Relaxed structures: Pn-3m Cu2O(110) on P63/mmc CaIn2P2(10-12)

3 cells of Cu2O(110) on 1 of CaIn2P2(10-12), with [001] along [1-210]; the film is strained by +4.4% and −4.8% in the plane and +0.3% along its normal. The learned potential PET-MAD placed the film on the substrate, for up to three pairs of terminations. DFT then relaxed up to 6 Å on each side of the interface, with the rest of the substrate held and the rest of the film rigid, and the same atoms of each slab alone.

The interface (14 Ca, 96 Cu, 28 In, 48 O and 28 P atoms), relaxed in r2SCAN+rVV10:
214
Lattice="4.0356 0 0 0 18.7719 0 0 0 60.48" pbc="T T F"
P 0.005 2.647 7.147
In 4.031 7.248 8.419
P 2.013 8.862 8.553
In 0 4.469 8.817
Ca 2.023 1.635 8.895
Ca 4.029 10.947 9.037
In 0.078 17.131 9.07
P 2.01 12.934 9.374
In 4.025 14.388 9.976
P 2.019 4.11 10.495
P 0.002 0.347 10.743
In 2.016 8.629 11.211
P 4.033 10.149 11.842
Ca 0.002 2.883 12.199
In 2.017 6.033 12.196
Ca 2.014 12.28 12.214
In 2.02 18.455 12.254
P 4.034 14.369 12.65
In 2.018 15.885 13.297
P 0 5.407 13.735
P 2.018 1.653 13.986
In 0 9.946 14.425
P 2.018 11.472 15.068
In 0 0.994 15.506
Ca 2.018 4.181 15.483
In 0 7.367 15.46
Ca 0 13.566 15.483
P 2.018 15.66 15.898
In 0 17.186 16.541
P 2.018 6.708 16.979
P 0 2.954 17.23
In 2.018 11.248 17.668
P 0 12.774 18.311
In 2.018 2.296 18.749
Ca 0 5.482 18.726
In 2.018 8.668 18.703
Ca 2.018 14.868 18.726
P 0 16.962 19.141
In 2.018 18.488 19.784
P 0 8.01 20.223
P 2.018 4.255 20.474
In 0 12.549 20.912
P 2.018 14.075 21.555
In 0 9.969 21.947
In 0 3.597 21.993
Ca 2.018 6.783 21.97
Ca 0 16.169 21.97
P 2.018 18.263 22.385
In 0 1.017 23.028
P 2.018 9.311 23.466
P 0 5.557 23.717
In 2.018 13.851 24.155
P 0.004 15.36 24.822
In 2.021 4.826 25.204
Ca 0.01 8.052 25.232
In 2.024 11.284 25.154
Ca 2.022 17.501 25.295
P 4.029 0.791 25.615
In 2.007 2.253 26.323
P 0.012 10.67 26.657
P 2.043 6.802 26.883
In 0.051 15.184 27.464
P 2.051 16.718 28.088
In 0.039 6.063 28.357
Ca 1.991 9.558 28.407
In 3.992 12.557 28.476
P 1.993 2.009 28.89
Ca 0.118 18.663 29.242
In 3.967 3.502 29.421
P 3.97 8.154 29.778
Cu 2.294 16.126 30.123
Cu 2.138 12.344 30.188
Cu 2.007 7.496 30.635
O 0.796 0 31.484
O 0.972 12.723 31.642
O 3.475 3.386 31.655
Cu 3.936 11.245 31.83
Cu 3.946 14.194 31.781
O 2.906 15.688 31.824
Cu 0.12 1.678 31.881
Cu 3.925 17.236 31.917
O 2.964 9.737 31.975
Cu 0.263 4.973 32.052
O 1.045 6.625 32.103
Cu 3.997 8.189 32.119
Cu 1.857 0.09 33.021
Cu 2.288 3.299 33.088
Cu 1.965 12.726 33.182
Cu 1.851 15.822 33.304
Cu 1.899 9.734 33.401
Cu 2.195 6.427 33.476
O 2.885 0.248 34.587
Cu 0.019 1.693 34.572
O 1.173 3.147 34.591
Cu 0.22 4.72 34.744
O 3.012 12.777 34.694
Cu 3.882 17.476 34.696
Cu 3.937 11.2 34.8
Cu 3.952 14.345 34.778
O 0.84 15.928 34.823
O 3.302 6.289 34.918
Cu 0.033 7.956 34.862
O 0.81 9.613 34.859
Cu 2.02 0.174 36.222
Cu 2.019 3.303 36.221
Cu 2.02 6.431 36.222
Cu 2.019 9.56 36.221
Cu 2.02 12.688 36.222
Cu 2.019 15.817 36.221
O 0.969 0.174 37.725
Cu 0.003 1.74 37.725
O 3.069 3.303 37.725
Cu 0.004 4.865 37.726
O 0.969 6.431 37.725
Cu 0.003 7.997 37.725
O 3.069 9.56 37.725
Cu 0.004 11.122 37.726
O 0.969 12.689 37.725
Cu 0.003 14.255 37.725
O 3.069 15.817 37.725
Cu 0.004 17.379 37.726
Cu 2.019 0.174 39.229
Cu 2.02 3.302 39.23
Cu 2.019 6.431 39.229
Cu 2.02 9.56 39.23
Cu 2.019 12.689 39.229
Cu 2.02 15.817 39.23
O 3.069 0.174 40.733
Cu 0.004 1.736 40.734
O 0.969 3.303 40.733
Cu 0.003 4.869 40.733
O 3.069 6.431 40.733
Cu 0.004 7.993 40.734
O 0.969 9.56 40.733
Cu 0.003 11.126 40.733
O 3.069 12.689 40.733
Cu 0.004 14.251 40.734
O 0.969 15.817 40.733
Cu 0.003 17.384 40.733
Cu 2.02 0.174 42.238
Cu 2.019 3.303 42.237
Cu 2.02 6.431 42.238
Cu 2.019 9.56 42.237
Cu 2.02 12.688 42.238
Cu 2.019 15.817 42.237
O 0.969 0.174 43.741
Cu 0.003 1.74 43.741
O 3.069 3.303 43.741
Cu 0.004 4.865 43.742
O 0.969 6.431 43.741
Cu 0.003 7.997 43.741
O 3.069 9.56 43.741
Cu 0.004 11.122 43.742
O 0.969 12.689 43.741
Cu 0.003 14.255 43.741
O 3.069 15.817 43.741
Cu 0.004 17.379 43.742
Cu 2.019 0.174 45.245
Cu 2.02 3.302 45.246
Cu 2.019 6.431 45.245
Cu 2.02 9.56 45.246
Cu 2.019 12.689 45.245
Cu 2.02 15.817 45.246
O 3.069 0.174 46.749
O 0.969 3.303 46.749
Cu 0.003 4.869 46.749
O 3.069 6.431 46.749
O 0.969 9.56 46.749
Cu 0.003 11.126 46.749
O 3.069 12.689 46.749
O 0.969 15.817 46.749
Cu 0.003 17.384 46.749
Cu 0.004 1.736 46.75
Cu 0.004 7.993 46.75
Cu 0.004 14.251 46.75
Cu 2.02 0.174 48.254
Cu 2.019 3.303 48.253
Cu 2.02 6.431 48.254
Cu 2.019 9.56 48.253
Cu 2.02 12.688 48.254
Cu 2.019 15.817 48.253
O 3.054 3.309 49.748
O 3.054 9.567 49.748
O 3.054 15.824 49.748
O 0.991 0.18 49.755
Cu 0.022 1.756 49.752
Cu 0.026 4.859 49.755
O 0.991 6.437 49.755
Cu 0.022 8.014 49.752
Cu 0.026 11.116 49.755
O 0.991 12.695 49.755
Cu 0.022 14.271 49.752
Cu 0.026 17.374 49.755
Cu 1.831 3.302 51.145
Cu 1.831 9.56 51.145
Cu 1.831 15.817 51.145
Cu 2.132 0.179 51.218
Cu 2.132 6.436 51.218
Cu 2.132 12.694 51.218
Cu 0.29 4.996 52.549
Cu 0.29 11.254 52.549
Cu 0.29 17.511 52.549
O 3.247 0.179 52.649
Cu 0.287 1.619 52.553
O 3.247 6.436 52.649
Cu 0.287 7.877 52.553
O 3.247 12.693 52.649
Cu 0.287 14.134 52.553
O 1.038 3.307 52.9
O 1.038 9.564 52.9
O 1.038 15.822 52.9
Cu 2.886 3.308 53.363
Cu 2.886 9.565 53.363
Cu 2.886 15.822 53.363

The strained slab of Pn-3m Cu2O(110) alone (96 Cu and 48 O atoms), relaxed in r2SCAN+rVV10:
144
Lattice="4.0356 0 0 0 18.7719 0 0 0 35.84" pbc="T T F"
Cu 2.883 0.17 6.816
Cu 2.881 6.429 6.814
Cu 2.886 12.687 6.812
O 1.023 0.171 7.212
O 1.022 6.429 7.211
O 1.027 12.684 7.211
O 3.265 3.299 7.524
O 3.264 9.558 7.525
O 3.269 15.812 7.524
Cu 0.305 1.856 7.608
Cu 0.304 4.743 7.606
Cu 0.303 8.114 7.608
Cu 0.305 11 7.607
Cu 0.309 14.369 7.607
Cu 0.306 17.256 7.606
Cu 1.803 0.168 8.998
Cu 2.163 3.299 8.969
Cu 1.803 6.426 8.997
Cu 2.162 9.556 8.97
Cu 1.81 12.681 8.996
Cu 2.166 15.813 8.968
O 3.042 0.168 10.393
Cu 0.016 1.722 10.41
O 0.992 3.297 10.409
Cu 0.015 4.872 10.41
O 3.042 6.425 10.393
Cu 0.015 7.979 10.41
O 0.992 9.554 10.41
Cu 0.017 11.13 10.411
O 3.045 12.684 10.395
Cu 0.018 14.238 10.41
O 0.994 15.813 10.408
Cu 0.017 17.387 10.409
Cu 2.027 0.166 11.91
Cu 2.027 3.295 11.909
Cu 2.027 6.423 11.91
Cu 2.027 9.552 11.909
Cu 2.027 12.681 11.91
Cu 2.027 15.81 11.909
O 0.977 0.167 13.413
Cu 0.01 1.732 13.413
O 3.077 3.295 13.413
Cu 0.012 4.857 13.414
O 0.977 6.424 13.413
Cu 0.01 7.99 13.413
O 3.077 9.552 13.413
Cu 0.012 11.114 13.414
O 0.977 12.681 13.413
Cu 0.01 14.247 13.413
O 3.077 15.81 13.413
Cu 0.012 17.372 13.414
Cu 2.027 0.167 14.917
Cu 2.027 3.295 14.918
Cu 2.027 6.424 14.917
Cu 2.027 9.552 14.918
Cu 2.027 12.681 14.917
Cu 2.027 15.809 14.918
O 3.077 0.167 16.422
Cu 0.012 1.728 16.422
O 0.977 3.295 16.421
Cu 0.01 4.861 16.421
O 3.077 6.424 16.422
Cu 0.012 7.986 16.422
O 0.977 9.552 16.421
Cu 0.01 11.118 16.421
O 3.077 12.681 16.422
Cu 0.012 14.243 16.422
O 0.977 15.81 16.421
Cu 0.01 17.376 16.421
Cu 2.027 0.166 17.926
Cu 2.027 3.295 17.925
Cu 2.027 6.423 17.926
Cu 2.027 9.552 17.925
Cu 2.027 12.681 17.926
Cu 2.027 15.81 17.925
O 0.977 0.167 19.429
Cu 0.01 1.732 19.429
O 3.077 3.295 19.43
Cu 0.012 4.857 19.43
O 0.977 6.424 19.429
Cu 0.01 7.99 19.429
O 3.077 9.552 19.43
Cu 0.012 11.114 19.43
O 0.977 12.681 19.429
Cu 0.01 14.247 19.429
O 3.077 15.81 19.43
Cu 0.012 17.372 19.43
Cu 2.027 0.167 20.933
Cu 2.027 3.295 20.934
Cu 2.027 6.424 20.933
Cu 2.027 9.552 20.934
Cu 2.027 12.681 20.933
Cu 2.027 15.809 20.934
O 3.077 0.167 22.438
Cu 0.012 1.728 22.438
O 0.977 3.295 22.438
Cu 0.01 4.861 22.437
O 3.077 6.424 22.438
Cu 0.012 7.986 22.438
O 0.977 9.552 22.438
Cu 0.01 11.118 22.437
O 3.077 12.681 22.438
Cu 0.012 14.243 22.438
O 0.977 15.81 22.438
Cu 0.01 17.376 22.437
Cu 2.027 0.166 23.942
Cu 2.027 3.295 23.941
Cu 2.027 6.423 23.942
Cu 2.027 9.552 23.941
Cu 2.027 12.681 23.942
Cu 2.027 15.81 23.941
O 0.998 0.172 25.443
Cu 0.029 1.748 25.44
O 3.062 3.302 25.437
Cu 0.033 4.851 25.444
O 0.998 6.43 25.443
Cu 0.029 8.006 25.44
O 3.062 9.559 25.437
Cu 0.033 11.109 25.444
O 0.998 12.687 25.443
Cu 0.029 14.263 25.44
O 3.062 15.816 25.437
Cu 0.033 17.366 25.444
Cu 1.839 3.295 26.833
Cu 1.839 9.552 26.833
Cu 1.839 15.809 26.833
Cu 2.14 0.171 26.906
Cu 2.14 6.429 26.906
Cu 2.14 12.686 26.906
Cu 0.294 1.612 28.242
Cu 0.297 4.989 28.237
Cu 0.294 7.869 28.242
Cu 0.297 11.246 28.237
Cu 0.294 14.126 28.242
Cu 0.297 17.503 28.237
O 3.255 0.171 28.338
O 3.255 6.428 28.338
O 3.255 12.686 28.338
O 1.045 3.299 28.588
O 1.045 9.557 28.588
O 1.045 15.814 28.588
Cu 2.893 3.3 29.051
Cu 2.893 9.557 29.051
Cu 2.893 15.814 29.051

The interface (14 Ca, 96 Cu, 28 In, 48 O and 28 P atoms), relaxed in r2SCAN+rVV10:
214
Lattice="4.0356 0 0 0 18.7719 0 0 0 60.48" pbc="T T F"
P 2.023 17.824 7.375
In 4.03 7.144 8.342
P 2.013 8.805 8.453
In 0 4.216 8.631
In 0.004 17.113 8.673
Ca 2.018 1.419 8.896
Ca 4.032 10.98 8.92
P 2.014 12.928 9.291
In 4.032 14.495 9.766
P 2.016 4.06 10.398
P 0.001 0.297 10.647
In 2.017 8.622 11.099
P 4.035 10.131 11.738
Ca 0 2.843 12.079
In 2.018 6.008 12.059
Ca 2.016 12.33 12.079
In 2.018 18.45 12.123
P 4.035 14.38 12.535
In 2.018 15.885 13.184
P 0 5.407 13.622
P 2.018 1.653 13.873
In 0 9.946 14.311
P 2.018 11.472 14.954
In 0 7.367 15.346
In 0 0.994 15.392
Ca 2.018 4.181 15.369
Ca 0 13.566 15.369
P 2.018 15.66 15.784
In 0 17.186 16.427
P 2.018 6.708 16.865
P 0 2.954 17.116
In 2.018 11.248 17.555
P 0 12.774 18.198
In 2.018 2.296 18.636
Ca 0 5.482 18.613
In 2.018 8.668 18.59
Ca 2.018 14.868 18.613
P 0 16.962 19.028
In 2.018 18.488 19.671
P 0 8.01 20.109
P 2.018 4.255 20.36
In 0 12.549 20.798
P 2.018 14.075 21.441
In 0 9.969 21.833
In 0 3.597 21.879
Ca 2.018 6.783 21.856
Ca 0 16.169 21.856
P 2.018 18.263 22.271
In 0 1.017 22.914
P 2.018 9.311 23.353
P 0 5.557 23.604
In 2.018 13.851 24.042
P 0.001 15.376 24.695
In 2.012 4.961 25.126
Ca 4.021 8.119 25.072
In 1.949 11.257 25.118
Ca 2.05 17.489 25.199
P 0.082 0.794 25.528
In 2.128 2.334 26.019
P 3.95 10.611 26.646
P 2 6.968 26.742
In 4.01 15.314 27.286
P 1.989 16.683 28.11
In 3.966 12.63 28.228
In 4.029 6.547 28.308
P 2.056 2.009 28.631
Ca 1.855 9.52 28.698
In 0.162 3.776 28.839
Ca 3.991 18.628 28.994
Cu 2.02 14.687 29.296
P 1.928 12.386 29.708
Cu 3.468 7.859 30.296
Cu 2.579 2.721 30.623
O 2.246 9.22 31.109
O 3.869 18.439 31.234
O 1.76 15.313 31.332
Cu 1.304 10.816 31.546
Cu 0.801 16.874 31.544
Cu 0.945 13.669 31.645
O 0.001 6.326 31.679
Cu 0.497 1.303 31.777
Cu 0.554 4.591 31.761
Cu 1.278 7.712 31.787
O 0.056 12.1 31.921
O 1.322 2.946 32.032
Cu 3.073 9.286 32.782
Cu 2.781 15.43 32.847
Cu 2.849 18.365 32.791
Cu 2.928 6.203 33.117
Cu 2.888 12.218 33.229
Cu 2.685 2.917 33.259
O 3.779 15.506 34.413
Cu 0.824 16.998 34.389
O 1.895 18.5 34.393
Cu 0.887 1.267 34.54
O 1.748 6.07 34.52
Cu 0.814 7.658 34.525
O 3.854 9.201 34.46
Cu 0.721 13.947 34.483
O 3.97 2.856 34.575
Cu 0.818 4.481 34.604
Cu 0.756 10.779 34.584
O 1.668 12.374 34.594
Cu 2.831 2.926 35.987
Cu 2.83 6.055 35.986
Cu 2.831 9.184 35.987
Cu 2.83 12.313 35.986
Cu 2.831 15.441 35.987
Cu 2.83 18.57 35.986
Cu 0.815 1.36 37.491
O 1.78 2.927 37.491
Cu 0.814 4.493 37.49
O 3.88 6.055 37.491
Cu 0.815 7.617 37.491
O 1.78 9.184 37.491
Cu 0.814 10.75 37.49
O 3.88 12.313 37.491
Cu 0.815 13.875 37.491
O 1.78 15.441 37.491
Cu 0.814 17.007 37.49
O 3.88 18.57 37.491
Cu 2.83 2.927 38.994
Cu 2.831 6.055 38.995
Cu 2.83 9.184 38.994
Cu 2.831 12.312 38.995
Cu 2.83 15.441 38.994
Cu 2.831 18.57 38.995
Cu 0.814 1.364 40.498
O 3.88 2.927 40.499
Cu 0.815 4.489 40.499
O 1.78 6.055 40.498
Cu 0.814 7.622 40.498
O 3.88 9.184 40.499
Cu 0.815 10.746 40.499
O 1.78 12.313 40.498
Cu 0.814 13.879 40.498
O 3.88 15.441 40.499
Cu 0.815 17.003 40.499
O 1.78 18.57 40.498
Cu 2.831 2.926 42.003
Cu 2.83 6.055 42.002
Cu 2.831 9.184 42.003
Cu 2.83 12.313 42.002
Cu 2.831 15.441 42.003
Cu 2.83 18.57 42.002
Cu 0.815 1.36 43.507
O 1.78 2.927 43.507
Cu 0.814 4.493 43.506
O 3.88 6.055 43.507
Cu 0.815 7.617 43.507
O 1.78 9.184 43.507
Cu 0.814 10.75 43.506
O 3.88 12.313 43.507
Cu 0.815 13.875 43.507
O 1.78 15.441 43.507
Cu 0.814 17.007 43.506
O 3.88 18.57 43.507
Cu 2.83 2.927 45.01
Cu 2.831 6.055 45.011
Cu 2.83 9.184 45.01
Cu 2.831 12.312 45.011
Cu 2.83 15.441 45.01
Cu 2.831 18.57 45.011
Cu 0.814 1.364 46.514
O 3.88 2.927 46.515
Cu 0.815 4.489 46.516
O 1.78 6.055 46.515
Cu 0.814 7.622 46.514
O 3.88 9.184 46.515
Cu 0.815 10.746 46.516
O 1.78 12.313 46.515
Cu 0.814 13.879 46.514
O 3.88 15.441 46.515
Cu 0.815 17.003 46.516
O 1.78 18.57 46.515
Cu 2.831 2.926 48.019
Cu 2.83 6.055 48.018
Cu 2.831 9.184 48.019
Cu 2.83 12.313 48.018
Cu 2.831 15.441 48.019
Cu 2.83 18.57 48.018
Cu 0.837 1.355 49.521
O 1.802 2.933 49.521
Cu 0.833 4.509 49.517
O 3.865 6.062 49.514
Cu 0.837 7.612 49.521
O 1.802 9.19 49.521
Cu 0.833 10.766 49.517
O 3.865 12.319 49.514
Cu 0.837 13.869 49.521
O 1.802 15.447 49.521
Cu 0.833 17.023 49.517
O 3.865 18.577 49.514
Cu 2.642 6.055 50.91
Cu 2.642 12.312 50.91
Cu 2.642 18.57 50.91
Cu 2.943 2.932 50.983
Cu 2.943 9.189 50.983
Cu 2.943 15.446 50.983
Cu 1.101 1.492 52.314
Cu 1.098 4.372 52.319
Cu 1.101 7.749 52.314
Cu 1.098 10.629 52.319
Cu 1.101 14.006 52.314
Cu 1.098 16.887 52.319
O 0.022 2.931 52.415
O 0.022 9.189 52.415
O 0.022 15.446 52.415
O 1.848 6.06 52.665
O 1.848 12.317 52.665
O 1.848 18.574 52.665
Cu 3.697 6.06 53.128
Cu 3.697 12.318 53.128
Cu 3.697 18.575 53.128
